Relaxed structures: R3m InSe(0001) on I41/amd LuVO4(100)

6 cells of InSe(0001) on 2 of LuVO4(100), with [10-10] along [010]; the film is strained by +2.7% and −0.3% in the plane and −0.8% along its normal. The learned potential PET-MAD placed the film on the substrate, for up to three pairs of terminations. DFT then relaxed up to 6 Å on each side of the interface, with the rest of the substrate held and the rest of the film rigid, and the same atoms of each slab alone.

The interface (36 In, 24 Lu, 96 O, 36 Se and 24 V atoms), relaxed in r2SCAN+rVV10:
216
Lattice="0 6.9453 0 -12.3897 0 0 0 0 57.6" pbc="T T F"
O -6.549 0.002 6.635
O -0.354 0.002 6.635
O -7.384 3.467 6.636
O -1.189 3.467 6.636
O -8.864 1.289 7.768
O -2.669 1.289 7.768
O -11.266 2.176 7.764
O -5.071 2.176 7.764
V -6.215 3.471 7.811
V -0.02 3.471 7.811
O -11.263 4.762 7.763
O -5.068 4.762 7.763
O -8.86 5.65 7.763
O -2.665 5.65 7.763
V -7.715 6.943 7.812
V -1.52 6.943 7.812
Lu -9.263 3.471 7.97
Lu -3.068 3.471 7.97
Lu -10.863 6.943 7.97
Lu -4.668 6.943 7.97
O -7.255 3.471 9.197
O -1.06 3.471 9.197
O -6.677 6.94 9.199
O -0.482 6.94 9.199
O -9.734 3.472 10.091
O -3.539 3.472 10.091
O -10.394 6.941 10.093
O -4.199 6.941 10.093
V -9.301 -0.001 11.405
Lu -6.213 0.002 11.374
V -3.106 -0.001 11.405
Lu -0.019 0.002 11.374
O -8.212 1.303 11.403
O -2.017 1.303 11.403
O -11.914 2.168 11.402
O -5.719 2.168 11.402
V -10.827 3.473 11.402
Lu -7.718 3.473 11.371
V -4.633 3.473 11.402
Lu -1.523 3.473 11.371
O -11.918 4.775 11.403
O -5.723 4.775 11.403
O -8.216 5.638 11.407
O -2.022 5.638 11.407
O -10.387 0 12.711
O -4.192 0 12.711
O -9.746 3.473 12.711
O -3.551 3.473 12.711
O -6.649 0 13.565
O -0.454 0 13.565
O -7.29 3.473 13.565
O -1.095 3.473 13.565
Lu -10.841 0 14.874
V -7.744 0 14.874
Lu -4.646 0 14.874
V -1.549 0 14.874
O -8.839 1.31 14.874
O -2.644 1.31 14.874
O -11.295 2.163 14.874
O -5.1 2.163 14.874
Lu -9.292 3.473 14.874
V -6.195 3.473 14.874
Lu -3.097 3.473 14.874
V 0 3.473 14.874
O -11.295 4.782 14.874
O -5.1 4.782 14.874
O -8.839 5.636 14.874
O -2.644 5.636 14.874
O -6.649 0 16.184
O -0.454 0 16.184
O -7.29 3.473 16.184
O -1.095 3.473 16.184
O -10.387 0 17.037
O -4.192 0 17.037
O -9.746 3.473 17.037
O -3.551 3.473 17.037
V -9.292 0 18.347
Lu -6.195 0 18.347
V -3.097 0 18.347
Lu 0 0 18.347
O -8.197 1.31 18.347
O -2.002 1.31 18.347
O -11.936 2.163 18.347
O -5.741 2.163 18.347
V -10.841 3.473 18.347
Lu -7.744 3.473 18.347
V -4.646 3.473 18.347
Lu -1.549 3.473 18.347
O -11.936 4.782 18.347
O -5.741 4.782 18.347
O -8.197 5.636 18.347
O -2.002 5.636 18.347
O -10.387 0 19.657
O -4.192 0 19.657
O -9.746 3.473 19.657
O -3.551 3.473 19.657
O -6.649 0 20.51
O -0.454 0 20.51
O -7.29 3.473 20.51
O -1.095 3.473 20.51
Lu -10.829 0.001 21.83
V -1.546 0.004 21.812
O -8.837 1.299 21.822
O -2.634 1.309 21.798
O -11.297 2.172 21.821
O -5.111 2.161 21.797
Lu -9.305 3.47 21.83
V -6.197 3.467 21.812
Lu -3.11 3.474 21.83
V -0.003 3.476 21.812
O -11.305 4.782 21.798
O -5.101 4.771 21.822
O -8.828 5.634 21.797
O -2.642 5.645 21.821
V -7.741 6.94 21.812
Lu -4.633 6.942 21.83
O -0.435 0.02 23.114
O -7.31 3.45 23.113
O -1.114 3.493 23.114
O -6.629 6.922 23.113
O -4.173 0.075 23.98
O -3.57 3.39 23.98
O -9.766 3.549 23.98
O -10.369 6.863 23.98
Lu -7.77 3.469 25.22
Lu -1.575 3.469 25.221
Lu -12.364 6.942 25.221
Lu -6.168 6.94 25.22
O -8.162 1.288 25.278
O -11.972 2.178 25.28
V -10.823 3.467 25.346
V -4.628 3.47 25.344
O -5.777 4.759 25.279
O -1.967 5.65 25.281
V -9.31 6.944 25.344
V -3.116 6.938 25.346
O -1.969 1.29 25.502
O -5.774 2.173 25.499
O -11.969 4.764 25.503
O -8.164 5.647 25.499
O -10.476 0.103 26.523
O -9.655 3.365 26.523
O -3.462 3.573 26.523
O -4.283 6.836 26.523
Se -7.976 1.729 28.91
Se -12.17 1.751 28.911
Se -5.978 5.202 28.909
Se -1.785 5.224 28.912
Se -3.884 1.724 28.987
Se -10.072 5.195 28.987
In -10.079 0.615 30.13
In -3.876 4.088 30.13
In -5.945 0.587 30.191
In -1.811 0.607 30.194
In -12.144 4.079 30.194
In -8.009 4.059 30.191
In -10.075 0.61 32.939
In -3.88 4.082 32.939
In -5.949 0.595 32.971
In -1.812 0.597 32.973
In -12.144 4.07 32.973
In -8.006 4.068 32.971
Se -12.14 1.732 34.201
Se -8.01 1.732 34.201
Se -3.88 1.732 34.201
Se -10.075 5.205 34.201
Se -5.945 5.205 34.201
Se -1.815 5.205 34.201
Se -10.075 2.88 37.292
Se -5.945 2.88 37.292
Se -1.815 2.88 37.292
Se -12.14 6.353 37.292
Se -8.01 6.353 37.292
Se -3.881 6.353 37.292
In -12.14 1.747 38.535
In -8.011 1.747 38.535
In -3.881 1.747 38.535
In -10.075 5.22 38.535
In -5.946 5.22 38.535
In -1.816 5.22 38.535
In -12.14 1.755 41.328
In -8.01 1.755 41.328
In -3.88 1.755 41.328
In -10.075 5.228 41.328
In -5.945 5.228 41.328
In -1.815 5.228 41.328
Se -10.075 2.89 42.571
Se -5.945 2.89 42.571
Se -1.815 2.89 42.571
Se -12.14 6.363 42.571
Se -8.01 6.363 42.571
Se -3.88 6.363 42.571
Se -10.075 0.565 45.661
Se -5.945 0.565 45.661
Se -1.815 0.565 45.661
Se -12.14 4.038 45.661
Se -8.01 4.038 45.661
Se -3.881 4.038 45.661
In -10.075 2.905 46.905
In -5.946 2.905 46.905
In -1.816 2.905 46.905
In -12.14 6.377 46.905
In -8.011 6.377 46.905
In -3.881 6.377 46.905
In -10.071 2.911 49.699
In -5.941 2.911 49.699
In -1.811 2.911 49.699
In -12.136 6.383 49.699
In -8.006 6.383 49.699
In -3.876 6.383 49.699
Se -10.071 0.573 50.945
Se -5.941 0.573 50.945
Se -1.811 0.573 50.945
Se -12.136 4.045 50.945
Se -8.006 4.045 50.945
Se -3.876 4.045 50.945

The strained slab of R3m InSe(0001) alone (36 In and 36 Se atoms), relaxed in r2SCAN+rVV10:
72
Lattice="0 6.9453 0 -12.3897 0 0 0 0 35.84" pbc="T T F"
Se -12.137 1.734 6.905
Se -8.008 1.734 6.908
Se -3.877 1.734 6.908
Se -10.072 5.205 6.907
Se -5.943 5.207 6.909
Se -1.812 5.205 6.908
In -10.072 0.601 8.154
In -5.943 0.602 8.154
In -1.812 0.601 8.153
In -12.136 4.073 8.153
In -8.007 4.073 8.154
In -3.878 4.074 8.155
In -10.077 0.594 10.949
In -5.947 0.595 10.95
In -1.818 0.595 10.949
In -12.142 4.068 10.949
In -8.012 4.067 10.95
In -3.882 4.067 10.95
Se -12.143 1.728 12.191
Se -8.013 1.728 12.191
Se -3.883 1.728 12.191
Se -10.078 5.2 12.191
Se -5.948 5.2 12.191
Se -1.818 5.2 12.191
Se -10.078 2.875 15.281
Se -5.948 2.875 15.281
Se -1.818 2.875 15.281
Se -12.143 6.348 15.281
Se -8.013 6.348 15.281
Se -3.883 6.348 15.281
In -12.143 1.742 16.525
In -8.013 1.742 16.525
In -3.883 1.742 16.525
In -10.078 5.215 16.525
In -5.948 5.215 16.525
In -1.818 5.215 16.525
In -12.143 1.75 19.317
In -8.013 1.75 19.317
In -3.883 1.75 19.317
In -10.078 5.223 19.317
In -5.948 5.223 19.317
In -1.818 5.223 19.317
Se -10.078 2.885 20.56
Se -5.948 2.885 20.56
Se -1.818 2.885 20.56
Se -12.143 6.358 20.56
Se -8.013 6.358 20.56
Se -3.883 6.358 20.56
Se -10.078 0.56 23.651
Se -5.948 0.56 23.651
Se -1.818 0.56 23.651
Se -12.143 4.033 23.651
Se -8.013 4.033 23.651
Se -3.883 4.033 23.651
In -10.078 2.9 24.894
In -5.948 2.9 24.894
In -1.818 2.9 24.894
In -12.143 6.372 24.894
In -8.013 6.372 24.894
In -3.883 6.372 24.894
In -10.074 2.906 27.688
In -5.944 2.906 27.688
In -1.814 2.906 27.688
In -12.139 6.378 27.688
In -8.009 6.378 27.688
In -3.879 6.378 27.688
Se -10.074 0.568 28.935
Se -5.944 0.568 28.935
Se -1.814 0.568 28.935
Se -12.139 4.04 28.935
Se -8.009 4.04 28.935
Se -3.879 4.04 28.935
